Relaxed point defects in InAg2GaS4 (I-4)

Each is one defect in a periodic cell, named by the atoms that it adds and removes. Nearby atoms may have rearranged, and its site needn't be the most stable one. Unless it was free, the lattice is the bulk crystal's, which may come from another functional.

One S vacancy (Ag12Ga6In6S23, charge +2), loosely relaxed in r2SCAN:
47
Lattice="2.9114 -8.7342 -5.4369 2.9114 8.7342 -5.4369 8.7342 -2.9114 5.4369" pbc="T T T"
Ag 5.81 -2.886 -8.089
S 4.211 -4.462 -6.85
S 7.533 -1.4 -6.896
S 4.245 1.391 -6.86
Ag 5.556 -0.464 -5.869
Ag 5.889 -5.806 -5.461
In 8.803 -2.859 -5.356
S 4.442 4.27 -4.056
S 4.477 -7.391 -4.022
S 7.18 -4.162 -4.01
S 13.043 -4.227 -4.002
S 10.388 -1.581 -4.013
S 4.354 -1.529 -4.01
Ga 5.827 -8.715 -2.783
Ga 5.753 -2.826 -2.809
Ag 2.689 -0.025 -2.76
Ag 2.937 -5.829 -2.723
Ga 11.693 -2.927 -2.712
Ga 11.665 2.877 -2.715
Ag 8.63 5.845 -2.698
Ag 8.639 -5.802 -2.597
Ag 9.035 -0.377 -2.323
Ga 5.331 3.251 -2.316
S 10.361 -10.175 -1.49
S 4.563 -4.279 -1.483
S 7.051 -1.501 -1.454
S 4.42 1.432 -1.494
S 7.222 -7.533 -1.378
S 10.317 -4.251 -1.436
S 1.312 -1.622 -1.378
S 10.304 1.555 -1.43
S 7.089 4.231 -1.388
In 6.478 -5.423 -0.521
Ag 8.946 -8.808 0.028
In 11.607 -5.828 -0.018
Ag 3.009 -2.911 -0.021
Ag 8.651 -2.896 -0.045
In 0.033 -0.008 0
In 11.607 -0.019 0.001
In 5.844 0.058 0.053
Ag 8.756 2.907 0.057
S 4.288 -1.293 1.402
S 10.029 -1.285 1.391
S 10.123 -7.138 1.453
S 7.344 -4.486 1.522
S 7.337 1.38 1.482
Ga 8.709 0.022 2.724

One S vacancy (Ag12Ga6In6S23, charge -2), relaxed in r2SCAN:
47
Lattice="2.9114 -8.7342 -5.4369 2.9114 8.7342 -5.4369 8.7342 -2.9114 5.4369" pbc="T T T"
Ag 5.89 -2.74 -8.073
Ag 5.857 3.032 -7.943
S 4.192 -4.42 -6.891
S 4.252 1.36 -6.771
S 7.419 -1.2 -6.696
In 8.768 -2.968 -5.54
Ag 11.617 -0.01 -5.458
Ag 5.818 5.564 -5.509
In 2.933 -2.864 -5.412
Ag 5.668 -5.747 -5.296
In 8.771 2.328 -5.16
Ag 6.271 0.707 -4.802
S 4.569 -1.578 -4.062
S 7.216 -4.192 -4.017
S 12.992 -4.207 -4.031
S 10.241 -1.609 -4.011
S 4.286 4.253 -3.955
S 4.403 -7.468 -3.905
Ag 8.524 0.365 -3.132
Ga 5.592 2.439 -3
Ag 8.871 -5.753 -2.821
Ga 5.895 -8.784 -2.715
Ga 5.829 -2.933 -2.673
Ga 11.679 -2.849 -2.712
Ag 2.962 -0.081 -2.725
Ag 8.767 5.621 -2.681
S 7.317 -7.392 -1.649
S 7.151 -1.376 -1.569
S 6.952 4.153 -1.607
S 10.35 -10.15 -1.457
S 10.263 1.557 -1.548
S 10.362 -4.223 -1.42
S 1.336 -1.605 -1.404
S 4.737 -4.385 -1.301
S 4.28 1.502 -1.221
Ag 8.642 -2.799 -0.073
Ag 8.658 3.039 -0.129
In 0.046 -0.013 -0.001
In 5.737 -0.037 0.016
In 11.584 0.074 -0.047
S 7.431 -4.542 1.316
S 7.415 1.264 1.344
S 10.139 -7.143 1.434
S 4.254 -1.453 1.42
S 10.12 -1.326 1.421
Ga 8.732 -5.783 2.666
Ga 8.74 -0.019 2.697

One S vacancy (Ag12Ga6In6S23, charge +1, atomic moments summing to 0.7 μB), loosely relaxed in r2SCAN:
47
Lattice="2.9114 -8.7342 -5.4369 2.9114 8.7342 -5.4369 8.7342 -2.9114 5.4369" pbc="T T T"
Ag 5.788 -2.891 -8.109
S 7.512 -1.415 -6.925
S 4.259 1.406 -6.874
S 4.205 -4.471 -6.849
Ag 5.562 -0.45 -5.886
Ag 5.959 -5.812 -5.507
In 8.78 -2.839 -5.355
S 4.507 -7.383 -4.04
S 7.167 -4.153 -4.023
S 13.044 -4.215 -4.02
S 10.396 -1.584 -4.019
S 4.359 -1.524 -4.036
S 4.424 4.25 -4.042
Ga 5.849 -8.704 -2.762
Ga 5.707 -2.84 -2.794
Ag 2.665 -0.069 -2.772
Ag 8.71 -5.881 -2.695
Ag 2.973 -5.823 -2.74
Ga 11.703 -2.923 -2.711
Ga 11.642 2.91 -2.678
Ag 8.613 5.881 -2.651
Ag 9.033 -0.381 -2.333
Ga 5.246 3.291 -2.229
S 4.531 -4.266 -1.474
S 7.054 -1.508 -1.462
S 4.429 1.371 -1.525
S 10.357 -10.136 -1.445
S 7.172 -7.545 -1.361
S 10.331 -4.243 -1.447
S 10.314 1.526 -1.405
S 7.061 4.24 -1.372
S 1.325 -1.634 -1.329
In 6.755 -5.17 -0.715
Ag 8.897 -8.734 0.027
In 11.587 -5.831 -0.018
Ag 3.021 -2.953 0.009
Ag 8.582 -2.986 0.022
In 0.049 0.009 -0.002
In 11.605 -0.047 0.016
Ag 8.764 2.924 0.023
In 5.84 0.019 0.052
S 4.282 -1.306 1.405
S 10.012 -1.326 1.382
S 7.377 1.343 1.436
S 10.112 -7.112 1.486
S 7.251 -4.519 1.664
Ga 8.717 -0.002 2.729

One S vacancy (Ag12Ga6In6S23, charge -1, atomic moments summing to 0.7 μB), relaxed in r2SCAN:
47
Lattice="2.9114 -8.7342 -5.4369 2.9114 8.7342 -5.4369 8.7342 -2.9114 5.4369" pbc="T T T"
Ag 5.9 -2.781 -8.073
Ga 8.779 -0.049 -8.143
Ag 5.847 2.987 -7.976
S 4.212 -4.438 -6.892
S 7.404 -1.214 -6.695
S 4.272 1.339 -6.747
In 8.757 -2.948 -5.495
Ag 5.81 5.629 -5.5
Ag 5.72 -5.79 -5.351
In 2.971 -2.863 -5.413
Ag 11.643 -0.018 -5.432
In 8.65 2.444 -5.24
Ag 6.291 0.774 -4.838
S 4.604 -1.552 -4.068
S 7.221 -4.226 -4.01
S 12.998 -4.223 -4.024
S 10.244 -1.595 -3.974
S 4.332 4.21 -3.988
S 4.427 -7.463 -3.941
Ag 8.462 0.403 -3.131
Ga 5.7 2.607 -2.904
Ag 8.83 -5.791 -2.746
Ga 5.851 -2.925 -2.693
Ga 11.682 -2.878 -2.694
Ag 2.947 -0.091 -2.742
Ag 8.77 5.672 -2.734
S 7.244 -7.396 -1.552
S 7.172 -1.393 -1.563
S 10.252 1.517 -1.565
S 6.997 4.181 -1.581
S 10.336 -10.147 -1.456
S 10.363 -4.241 -1.402
S 1.308 -1.602 -1.432
S 4.688 -4.36 -1.328
S 4.367 1.497 -1.32
Ag 8.624 -2.85 -0.058
In 11.563 0.029 -0.051
Ag 8.683 2.989 -0.108
In 0.03 -0.015 -0.005
In 5.773 -0.038 0.014
S 7.365 -4.606 1.309
S 10.161 -7.133 1.43
S 4.251 -1.413 1.415
S 10.093 -1.342 1.421
S 7.393 1.282 1.379
Ga 8.721 -5.818 2.657
Ga 8.733 -0.019 2.705

One Ga vacancy (Ag12Ga5In6S24, charge -3), loosely relaxed in r2SCAN:
47
Lattice="2.9114 -8.7342 -5.4369 2.9114 8.7342 -5.4369 8.7342 -2.9114 5.4369" pbc="T T T"
Ag 5.901 -2.951 -8.323
Ga 8.752 -0.054 -8.159
Ag 5.814 2.904 -8.065
S 4.225 -4.471 -6.86
S 7.422 -1.358 -6.849
S 4.188 1.368 -6.797
Ag 5.931 -5.947 -5.523
In 8.844 -2.962 -5.518
In 2.935 -2.921 -5.432
Ag 11.603 -0.009 -5.441
In 8.679 2.802 -5.406
In 2.945 3.068 -5.377
In 2.925 8.718 -5.42
Ag 5.963 0.09 -5.324
Ag 5.71 5.742 -5.337
S 7.179 -4.186 -4.063
S 4.457 -7.433 -3.984
S 13.003 -4.205 -3.982
S 4.451 -1.593 -4.01
S 10.257 -1.584 -3.951
S 7.132 1.768 -3.944
S 4.482 4.131 -3.921
Ag 8.582 0.069 -2.917
Ag 8.763 -5.796 -2.839
Ga 5.832 -2.917 -2.73
Ga 11.655 -2.873 -2.69
Ga 11.587 2.919 -2.732
Ag 2.957 0.067 -2.528
Ag 8.726 5.715 -2.506
S 7.164 -7.356 -1.505
S 10.281 1.543 -1.48
S 4.619 1.565 -1.511
S 7.031 4.236 -1.505
S 10.355 -10.105 -1.419
S 4.536 -4.264 -1.421
S 10.343 -4.293 -1.437
S 1.293 -1.553 -1.45
S 7.115 -1.548 -1.431
In 5.695 0.03 -0.061
Ag 8.643 3.018 -0.083
Ag 8.735 -2.878 -0.004
S 10.095 -7.129 1.436
S 7.373 -4.515 1.375
S 10.118 -1.302 1.416
S 7.381 1.259 1.39
S 4.299 -1.372 1.46
Ga 8.749 -0.009 2.694

One Ga vacancy (Ag12Ga5In6S24, charge -2, atomic moments summing to 0.8 μB), relaxed in r2SCAN:
47
Lattice="2.9114 -8.7342 -5.4369 2.9114 8.7342 -5.4369 8.7342 -2.9114 5.4369" pbc="T T T"
In 5.828 0.003 -10.851
Ag 5.882 -2.942 -8.248
Ga 8.757 -0.038 -8.16
Ag 5.824 2.909 -8.073
S 4.223 -4.476 -6.852
S 7.437 -1.365 -6.854
S 4.21 1.355 -6.806
Ag 5.934 -5.953 -5.533
In 8.837 -2.964 -5.492
In 2.937 -2.912 -5.425
Ag 11.617 -0.005 -5.446
In 8.689 2.812 -5.406
In 2.961 3.017 -5.384
Ag 5.728 5.786 -5.374
Ag 5.96 0.064 -5.343
S 7.174 -4.2 -4.06
S 4.463 -7.426 -3.987
S 13.004 -4.216 -3.988
S 4.449 -1.587 -3.99
S 10.265 -1.578 -3.956
S 7.127 1.738 -3.961
S 4.485 4.188 -3.951
Ag 8.592 0.073 -2.889
Ag 8.768 -5.804 -2.832
Ga 5.836 -2.922 -2.727
Ga 11.648 -2.883 -2.689
Ga 11.598 2.898 -2.733
Ag 2.904 0.063 -2.526
Ag 8.686 5.711 -2.513
S 7.166 -7.352 -1.494
S 10.287 1.532 -1.462
S 4.596 1.557 -1.541
S 7.004 4.223 -1.509
S 10.345 -10.112 -1.44
S 4.538 -4.263 -1.408
S 10.338 -4.292 -1.433
S 1.285 -1.563 -1.43
S 7.126 -1.54 -1.434
In 5.712 0.042 -0.068
Ag 8.653 3.034 -0.116
Ag 8.724 -2.882 0.002
S 10.103 -7.136 1.438
S 7.369 -4.514 1.402
S 10.12 -1.304 1.422
S 7.394 1.279 1.367
S 4.314 -1.361 1.463
Ga 8.741 0.002 2.693

One In vacancy (Ag12Ga6In5S24, charge -3), relaxed in r2SCAN:
47
Lattice="2.9114 -8.7342 -5.4369 2.9114 8.7342 -5.4369 8.7342 -2.9114 5.4369" pbc="T T T"
Ag 5.68 -2.751 -8.294
S 4.247 -4.426 -6.917
S 7.447 -1.385 -6.889
S 4.184 1.388 -6.876
In 8.758 -2.901 -5.457
Ag 5.803 -0.01 -5.498
Ag 5.681 -5.905 -5.329
S 4.397 -7.633 -4.125
S 13.084 -3.989 -4.118
S 7.189 -4.234 -4.032
S 4.445 -1.613 -4.004
S 10.249 -1.614 -3.971
S 7.167 1.616 -4.032
S 4.458 4.256 -4.011
Ag 3.048 -5.968 -2.869
Ga 5.788 -8.671 -2.794
Ga 11.686 -3.003 -2.761
Ag 8.742 -5.859 -2.7
Ga 5.816 -2.934 -2.733
Ag 8.727 0.016 -2.714
Ga 5.798 2.931 -2.725
Ag 2.776 -0.126 -2.576
S 4.483 1.545 -1.454
S 7.15 -7.413 -1.392
S 4.505 -4.295 -1.439
S 10.319 -4.287 -1.385
S 7.109 -1.553 -1.429
S 10.325 1.548 -1.447
S 7.148 4.264 -1.439
S 10.557 -10.169 -1.335
S 1.128 -1.488 -1.326
Ag 8.823 -8.91 -0.127
Ag 2.844 -2.788 -0.126
In 11.64 -5.886 0.001
In 5.859 -5.821 -0.007
In 5.78 0.006 0.011
In 11.633 0.022 -0.003
Ag 8.717 -2.902 0.079
Ag 8.876 3.029 0.132
S 10.097 -7.199 1.416
S 10.118 -1.274 1.441
S 7.384 1.329 1.365
S 7.359 -4.551 1.465
S 4.313 -1.343 1.458
Ga 8.85 -5.804 2.772
Ga 8.653 -0.031 2.764
Ag 5.961 -2.784 2.881

One In vacancy (Ag12Ga6In5S24, charge -2, atomic moments summing to 0.8 μB), relaxed in r2SCAN:
47
Lattice="2.9114 -8.7342 -5.4369 2.9114 8.7342 -5.4369 8.7342 -2.9114 5.4369" pbc="T T T"
Ag 5.708 -2.791 -8.264
S 4.233 -4.437 -6.904
S 7.45 -1.379 -6.886
S 4.199 1.391 -6.883
Ag 5.803 -0.013 -5.493
In 8.749 -2.898 -5.444
Ag 5.658 -5.903 -5.317
S 4.388 -7.648 -4.13
S 13.096 -4.039 -4.085
S 7.181 -4.234 -4.031
S 4.446 -1.606 -4.003
S 10.275 -1.61 -3.987
S 7.17 1.604 -4.021
S 4.461 4.259 -4.012
Ag 3.052 -5.974 -2.876
Ga 5.783 -8.65 -2.765
Ga 11.692 -2.991 -2.756
Ag 8.733 -5.846 -2.707
Ga 5.818 -2.928 -2.729
Ag 8.742 0.008 -2.712
Ga 5.793 2.917 -2.728
Ag 2.807 -0.108 -2.606
S 10.484 -10.209 -1.414
S 7.167 -7.404 -1.382
S 4.501 -4.302 -1.446
S 10.322 -4.28 -1.395
S 7.116 -1.551 -1.426
S 4.478 1.556 -1.435
S 10.32 1.563 -1.431
S 7.138 4.26 -1.437
S 1.179 -1.493 -1.345
Ag 8.852 -8.899 -0.12
Ag 2.877 -2.8 -0.109
In 11.633 -5.866 0.006
In 5.85 -5.823 0.007
In 5.801 0.019 0.004
In 11.641 0.023 -0.011
Ag 8.729 -2.905 0.068
Ag 8.831 3.056 0.129
S 10.102 -7.194 1.43
S 10.125 -1.277 1.439
S 7.396 1.336 1.386
S 7.361 -4.532 1.467
S 4.297 -1.315 1.453
Ga 8.824 -5.803 2.771
Ag 5.866 -2.815 2.825
Ga 8.679 -0.035 2.753

One interstitial S atom (Ag12Ga6In6S25, charge -2), relaxed in r2SCAN:
49
Lattice="2.9114 -8.7342 -5.4369 2.9114 8.7342 -5.4369 8.7342 -2.9114 5.4369" pbc="T T T"
Ag 5.735 2.847 -8.287
Ag 6.433 -3.037 -7.933
S 4.076 1.606 -6.769
S 7.503 -1.288 -6.71
S 3.628 -5.182 -5.993
Ag 6.042 -5.583 -5.724
Ag 5.674 0.163 -5.522
In 8.857 -2.933 -5.425
S 4.87 4.17 -4.198
S 4.489 -1.61 -4.098
S 4.596 -7.413 -4.011
S 7.27 -4.213 -4.018
S 13.103 -3.884 -3.963
S 10.295 -1.514 -4.026
S 7.269 1.487 -4.043
Ag 8.757 -5.895 -2.753
Ga 5.823 -2.934 -2.802
Ag 2.872 -0.153 -2.75
Ga 5.944 2.842 -2.773
Ag 8.603 5.688 -2.751
Ga 5.84 -8.769 -2.735
Ga 11.696 -2.732 -2.695
Ag 8.701 -0.109 -2.677
Ga 11.481 2.957 -2.724
S 4.492 -4.318 -1.578
S 10.423 -4.309 -1.551
S 4.504 1.506 -1.569
S 10.218 1.539 -1.526
S 7.153 -7.404 -1.439
S 7.052 -1.589 -1.436
S 1.116 -1.474 -1.418
S 7.184 4.149 -1.342
Ag 2.931 -2.759 -0.303
In 11.587 -11.346 -0.051
In 5.768 -5.861 -0.094
Ag 8.736 -3.042 -0.146
Ag 8.899 -8.74 -0.04
In 11.64 -5.843 -0.045
In 5.72 -0.028 -0.012
Ag 8.881 2.988 0.181
In 11.458 0.227 0.287
S 7.264 -4.507 1.316
S 10.02 -1.544 1.394
S 4.209 -1.395 1.396
S 7.252 1.23 1.363
S 9.988 -6.986 1.465
S 10.344 1.73 1.99
Ga 8.871 0.055 2.674
S 7.266 -1.435 3.756

One interstitial S atom (Ag12Ga6In6S25, charge -1, atomic moments summing to 0.8 μB), relaxed in r2SCAN:
49
Lattice="2.9114 -8.7342 -5.4369 2.9114 8.7342 -5.4369 8.7342 -2.9114 5.4369" pbc="T T T"
Ag 6.327 -2.993 -7.975
S 4.115 1.576 -6.79
S 7.488 -1.3 -6.732
S 3.743 -5.074 -6.135
Ag 6.098 -5.603 -5.709
Ag 5.698 0.15 -5.495
In 8.852 -2.912 -5.409
S 4.592 -7.396 -4.054
S 4.483 -1.601 -4.086
S 4.794 4.149 -4.075
S 7.264 -4.192 -4.007
S 13.09 -3.883 -3.998
S 10.296 -1.493 -4.021
S 7.286 1.496 -4.037
Ag 2.864 -5.9 -2.861
Ga 5.803 -2.93 -2.782
Ga 5.819 -8.76 -2.75
Ag 8.713 -5.868 -2.718
Ga 11.679 -2.733 -2.701
Ag 2.86 -0.165 -2.741
Ag 8.703 -0.106 -2.656
Ga 5.972 2.802 -2.729
Ga 11.516 2.95 -2.74
Ag 8.623 5.695 -2.742
S 4.486 -4.324 -1.551
S 10.411 -4.294 -1.554
S 4.512 1.477 -1.558
S 10.229 1.547 -1.519
S 7.14 -7.414 -1.443
S 7.06 -1.593 -1.431
S 1.15 -1.515 -1.407
S 7.213 4.152 -1.313
Ag 2.9 -2.847 -0.222
In 11.621 -11.371 -0.091
In 5.793 -5.851 -0.085
Ag 8.748 -3.01 -0.128
Ag 8.882 -8.732 -0.048
In 11.624 -5.811 -0.032
In 5.704 -0.068 -0.017
In 11.495 0.173 0.233
Ag 8.86 2.967 0.204
S 7.295 -4.501 1.328
S 10.042 -1.512 1.413
S 4.201 -1.407 1.412
S 7.207 1.252 1.367
S 10.019 -7.029 1.458
S 10.261 1.791 1.851
Ga 8.805 0.047 2.633
S 7.282 -1.412 3.769

One interstitial Ag atom (Ag13Ga6In6S24, charge +1), relaxed in r2SCAN:
49
Lattice="2.9114 -8.7342 -5.4369 2.9114 8.7342 -5.4369 8.7342 -2.9114 5.4369" pbc="T T T"
Ag 5.779 2.921 -8.135
S 4.134 1.396 -6.902
S 7.456 -1.172 -6.777
S 4.075 -4.671 -6.716
Ag 5.961 -5.914 -5.429
In 8.722 -2.89 -5.438
Ag 11.608 0 -5.437
Ag 5.642 0.073 -5.412
In 8.713 2.912 -5.442
S 4.596 3.97 -4.271
S 12.837 -4.009 -4.209
S 7.158 -4.198 -4.062
S 4.452 -7.366 -3.992
S 4.421 -1.642 -4.043
S 10.194 -1.54 -4.002
S 7.222 1.514 -4.041
Ag 4.265 5.914 -3.004
Ag 13.169 -5.926 -2.907
Ag 8.724 -5.739 -2.785
Ag 2.865 -0.084 -2.761
Ga 5.845 2.784 -2.757
Ga 5.876 -8.618 -2.711
Ga 5.794 -2.929 -2.746
Ga 11.542 -2.841 -2.725
Ag 8.695 -0.007 -2.652
Ga 11.569 2.9 -2.695
Ag 8.64 5.76 -2.72
S 4.496 -4.289 -1.455
S 4.485 1.46 -1.506
S 7.041 4.238 -1.454
S 10.222 -10.176 -1.431
S 7.191 -7.284 -1.441
S 10.311 -4.278 -1.442
S 1.274 -1.572 -1.423
S 7.1 -1.586 -1.44
S 10.239 1.57 -1.393
In 11.544 -5.845 0.044
Ag 8.667 -2.962 -0.002
Ag 2.968 -2.831 -0.049
In 11.466 -0.064 -0.032
In 5.795 -0.042 -0.032
In 0.072 0.07 -0.048
Ag 8.6 2.878 0.032
S 7.297 1.265 1.445
S 10.018 -7.149 1.471
S 7.315 -4.522 1.454
S 10.019 -1.37 1.457
S 4.253 -1.282 1.458
Ga 8.598 -0.102 2.722

One interstitial Ga atom (Ag12Ga7In6S24, charge +3), loosely relaxed in r2SCAN:
49
Lattice="2.9114 -8.7342 -5.4369 2.9114 8.7342 -5.4369 8.7342 -2.9114 5.4369" pbc="T T T"
Ag 6.167 -2.672 -8.375
S 4.132 -4.385 -7.033
S 7.498 -1.26 -6.856
S 4.271 1.386 -6.837
In 8.781 -2.857 -5.493
Ag 11.659 -0.081 -5.486
In 8.73 2.86 -5.453
Ag 5.849 0.008 -5.443
In 2.934 2.902 -5.419
Ag 5.945 -5.926 -5.295
In 2.941 -2.997 -5.173
S 7.14 -4.109 -4.131
S 4.432 -7.431 -4.022
S 12.979 -4.202 -4.01
S 4.504 -1.568 -4.015
S 10.26 -1.559 -3.991
S 7.178 1.602 -4.016
S 4.473 4.222 -4.034
Ga 11.687 -5.873 -2.97
Ga 5.889 -8.696 -2.761
Ga 5.837 2.926 -2.757
Ag 2.967 -5.807 -2.682
Ga 5.833 -2.895 -2.709
Ga 11.678 -2.729 -2.723
Ag 2.923 -0.078 -2.696
Ag 8.76 0.091 -2.742
Ga 11.671 2.845 -2.713
Ag 8.363 -5.57 -2.582
S 10.499 -4.477 -1.594
S 7.165 -1.482 -1.5
S 4.457 1.589 -1.503
S 7.136 4.289 -1.459
S 10.335 -10.24 -1.417
S 7.188 -7.391 -1.421
S 4.562 -4.286 -1.445
S 1.421 -1.692 -1.439
S 10.358 1.517 -1.404
In 5.714 -0.012 -0.164
Ag 8.612 2.77 -0.168
In 0.194 -0.065 -0.136
Ag 3.063 -2.955 0.084
Ag 8.395 -2.742 0.211
S 10.068 -7.261 1.442
S 7.41 -4.618 1.413
S 10.149 -1.428 1.391
S 4.369 -1.283 1.44
S 7.362 1.223 1.513
Ag 5.858 -3.018 2.631
Ga 8.734 -0.254 2.694

One interstitial Ga atom (Ag12Ga7In6S24, charge +1), relaxed in r2SCAN:
49
Lattice="2.9114 -8.7342 -5.4369 2.9114 8.7342 -5.4369 8.7342 -2.9114 5.4369" pbc="T T T"
Ag 5.741 2.814 -8.128
S 7.405 -1.293 -6.868
S 4.008 -4.487 -6.83
S 4.04 1.405 -6.845
Ag 5.781 -5.807 -5.554
In 8.702 -2.949 -5.462
Ag 5.661 0.07 -5.483
In 8.656 2.899 -5.456
In 14.496 -2.909 -5.411
S 4.914 3.852 -4.436
S 4.424 -7.397 -4.05
S 7.136 -4.251 -4.086
S 10.245 -1.624 -4.081
S 4.43 -1.62 -4.049
S 7.289 1.389 -4.037
S 12.897 -4.148 -3.935
Ag 4.433 5.794 -3.145
Ag 8.729 -5.825 -2.828
Ga 5.787 -2.959 -2.774
Ga 5.928 2.689 -2.761
Ga 5.819 -8.645 -2.733
Ag 8.754 -0.165 -2.692
Ag 2.886 -0.141 -2.657
Ga 11.53 2.871 -2.749
Ag 8.662 5.734 -2.725
Ga 11.484 -2.872 -2.649
S 7.122 -7.294 -1.475
S 4.466 -4.316 -1.513
S 4.471 1.499 -1.48
S 10.214 1.512 -1.488
S 7.082 4.188 -1.45
S 10.17 -10.174 -1.377
S 10.197 -4.287 -1.428
S 1.165 -1.579 -1.416
S 7.072 -1.608 -1.449
Ag 3.042 -2.693 -0.2
Ag 8.653 -8.647 -0.004
Ag 8.673 -2.876 0.05
In 5.78 -0.042 -0.049
Ag 8.687 2.909 0.017
In 11.505 -5.77 0.053
In 11.481 0.048 0.083
S 7.295 -4.532 1.403
S 7.33 1.232 1.411
S 10.041 -7.152 1.47
S 10.051 -1.382 1.54
S 4.263 -1.287 1.47
Ga 10.624 2.227 1.88
Ga 8.57 -0.14 2.763

One interstitial Ga atom (Ag12Ga7In6S24, charge +2, atomic moments summing to 0.7 μB), loosely relaxed in r2SCAN:
49
Lattice="2.9114 -8.7342 -5.4369 2.9114 8.7342 -5.4369 8.7342 -2.9114 5.4369" pbc="T T T"
Ag 5.767 2.846 -8.144
S 4.056 -4.457 -6.923
S 7.419 -1.277 -6.861
S 4.12 1.335 -6.901
Ag 5.768 -5.801 -5.559
In 8.708 -2.952 -5.448
Ag 5.7 0.038 -5.445
Ag 11.566 0.049 -5.414
In 8.692 2.908 -5.446
S 4.752 3.873 -4.371
S 7.115 -4.243 -4.098
S 4.442 -7.383 -4.049
S 12.894 -4.11 -4.023
S 4.428 -1.625 -4.044
S 10.226 -1.613 -4.045
S 7.253 1.449 -4.037
Ag 4.373 5.827 -3.129
Ag 8.663 -5.804 -2.816
Ga 5.785 -2.955 -2.763
Ga 5.842 -8.636 -2.735
Ga 11.468 -2.895 -2.655
Ag 2.872 -0.138 -2.682
Ag 8.717 -0.111 -2.693
Ga 5.894 2.706 -2.731
Ga 11.568 2.863 -2.742
Ag 8.67 5.739 -2.693
S 4.48 -4.325 -1.494
S 7.08 -1.603 -1.45
S 4.444 1.491 -1.48
S 10.206 -10.148 -1.387
S 7.139 -7.312 -1.447
S 10.195 -4.307 -1.44
S 1.219 -1.613 -1.409
S 10.241 1.502 -1.449
S 7.09 4.177 -1.43
Ag 3.058 -2.758 -0.144
In 5.756 -0.058 -0.063
In 11.517 -5.762 0.047
Ag 8.649 -2.919 0.04
In 11.488 -0.1 -0.034
In 0.021 0.031 -0.04
Ag 8.69 2.834 0.069
S 7.307 -4.538 1.446
S 7.279 1.25 1.415
S 10.062 -7.163 1.452
S 10.042 -1.378 1.5
S 4.267 -1.304 1.483
Ga 10.598 2.406 1.946
Ga 8.561 -0.128 2.702

One interstitial In atom (Ag12Ga6In7S24, charge +3), loosely relaxed in r2SCAN:
49
Lattice="2.9114 -8.7342 -5.4369 2.9114 8.7342 -5.4369 8.7342 -2.9114 5.4369" pbc="T T T"
Ag 5.899 -2.848 -8.264
Ag 5.786 2.867 -8.213
S 4.174 -4.28 -7.005
S 7.329 -1.197 -6.992
S 4.218 1.369 -6.891
In 8.778 -2.507 -5.584
Ag 5.534 -5.709 -5.52
Ag 5.77 5.699 -5.487
In 2.964 -2.832 -5.386
Ag 5.773 0.074 -5.416
In 8.682 2.917 -5.415
In 8.718 -5.811 -4.78
S 7.106 -4.005 -4.343
S 4.435 -7.387 -4.119
S 13.006 -4.192 -4.031
S 10.34 -1.477 -4.047
S 7.192 1.572 -3.964
S 4.437 4.17 -3.974
S 4.51 -1.547 -3.943
Ga 5.78 -8.702 -2.887
Ga 11.669 -2.852 -2.794
Ga 5.806 2.871 -2.758
Ga 5.781 -2.967 -2.694
Ag 2.853 -0.061 -2.747
Ag 8.714 -0.033 -2.713
Ga 11.67 2.881 -2.717
Ag 8.886 -5.97 -1.976
S 7.042 -7.386 -1.484
S 4.484 -4.346 -1.483
S 7.244 -1.726 -1.502
S 10.364 1.474 -1.489
S 10.308 -10.05 -1.414
S 10.378 -4.194 -1.426
S 1.306 -1.58 -1.413
S 4.609 1.538 -1.21
S 7.018 4.225 -1.244
Ag 8.761 -8.568 -0.06
In 5.816 -0.41 -0.062
In 11.643 -0.034 -0.011
Ag 8.97 2.876 -0.012
Ag 8.772 -2.956 0.135
S 7.427 1.097 1.195
S 10.149 -7.094 1.407
S 7.344 -4.564 1.454
S 4.215 -1.46 1.452
S 10.126 -1.312 1.495
Ag 5.954 -2.866 2.629
Ga 8.789 -0.03 2.809
In 8.71 -2.925 5.378

One interstitial In atom (Ag12Ga6In7S24, charge +1), loosely relaxed in r2SCAN:
49
Lattice="2.9114 -8.7342 -5.4369 2.9114 8.7342 -5.4369 8.7342 -2.9114 5.4369" pbc="T T T"
Ag 5.709 2.854 -8.119
S 7.402 -1.277 -6.869
S 4.04 1.424 -6.824
S 3.943 -4.557 -6.65
Ag 5.844 -5.822 -5.507
Ag 5.671 0.1 -5.465
In 8.704 -2.909 -5.436
In 14.465 -2.828 -5.384
In 8.627 2.931 -5.43
S 5.002 3.864 -4.499
S 7.144 -4.214 -4.062
S 10.211 -1.558 -4.05
S 4.412 -7.356 -4.012
S 12.807 -4.044 -3.99
S 4.43 -1.581 -4.028
S 7.304 1.387 -4.011
In 2.01 5.209 -3.421
Ag 4.709 5.857 -3.195
Ag 8.716 -5.793 -2.795
Ga 5.786 -2.927 -2.76
Ga 5.922 2.707 -2.778
Ga 5.81 -8.592 -2.697
Ga 11.474 2.893 -2.703
Ag 8.611 5.756 -2.722
Ga 11.456 -2.817 -2.633
Ag 2.854 -0.167 -2.595
Ag 8.71 -0.167 -2.613
S 4.458 -4.286 -1.515
S 4.471 1.512 -1.491
S 10.122 -10.153 -1.387
S 7.115 -7.254 -1.439
S 10.194 -4.255 -1.405
S 7.059 -1.61 -1.386
S 1.1 -1.549 -1.365
S 10.194 1.508 -1.443
S 7.048 4.213 -1.442
Ag 3.111 -2.553 -0.307
Ag 8.66 -8.62 0.021
In 5.8 0.014 -0.025
Ag 8.662 2.933 -0.008
In 11.475 -5.73 0.107
Ag 8.692 -2.861 0.112
In 11.511 0.062 0.121
S 7.264 -4.502 1.432
S 7.34 1.28 1.448
S 10.001 -7.105 1.519
S 4.256 -1.225 1.483
S 10.056 -1.357 1.591
Ga 8.556 -0.115 2.8
